Relaxed crystal structures

CsTa3O6(SeO3)2 (P-3m1), relaxed in PBE:
{"group": "P-3m1", "cell": {"a": 5.592, "c": 11}, "sites": [["Cs", "1a", 0, 0, 0], ["Ta", "1b", 0, 0, 0.5], ["Ta", "2d", "1/3", "2/3", 0.306], ["Se", "2d", "1/3", "2/3", 0.746], ["O", "6i", 0.166, 0.834, 0.3945], ["O", "6i", 0.4936, 0.5064, 0.8175]]}

CsSc(SeO3)2 (R-3m), relaxed in PBE:
{"group": "R-3m", "cell": {"a": 5.71, "c": 20.176}, "sites": [["Sc", "3a", 0, 0, 0], ["Cs", "3b", 0, 0, 0.5], ["Se", "6c", 0, 0, 0.3086], ["O", "18h", 0.8239, 0.1761, 0.0619]]}

Cs4ZrSe4 (I-42m), relaxed in PBE:
{"group": "I-42m", "cell": {"a": 12.188, "c": 7.553}, "sites": [["Cs", "8i", 0.1695, 0.1695, 0.3356], ["Zr", "2a", 0, 0, 0], ["Se", "8i", 0.1212, 0.1212, 0.8071]]}

Cs4SiSe4 (I-42m), relaxed in PBE:
{"group": "I-42m", "cell": {"a": 11.911, "c": 7.267}, "sites": [["Cs", "8i", 0.1685, 0.1685, 0.326], ["Si", "2a", 0, 0, 0], ["Se", "8i", 0.1144, 0.1144, 0.8232]]}
